Relaxed surfaces of Zr9N6Sn4 (R-3m)

Miller indices refer to the conventional cell with roughly a = 3.3 Å, c = 98.6 Å. A slab's termination, or an adsorbate's site, needn't be the most stable one. Unless it was free, the lattice is the bulk crystal's, which may come from another functional.

A (0001) slab (6 N, 4 Sn and 9 Zr atoms), relaxed in r2SCAN:
19
Lattice="3.2544 0 0 -1.6272 2.8184 0 0 0 45.3965" pbc="T T F"
Sn 0 0 7.38
Zr 0 1.879 9.968
N 1.627 0.939 11.271
Zr 0 0 12.57
N 0 1.879 13.875
Zr 1.627 0.939 15.222
Sn 0 0 17.639
Zr 1.627 0.939 20.062
N 0 1.879 21.408
Zr 0 0 22.698
N 1.627 0.939 23.989
Zr 0 1.879 25.335
Sn 0 0 27.758
Zr 0 1.879 30.174
N 1.627 0.939 31.522
Zr 0 0 32.827
N 0 1.879 34.126
Zr 1.627 0.939 35.429
Sn 0 0 38.016
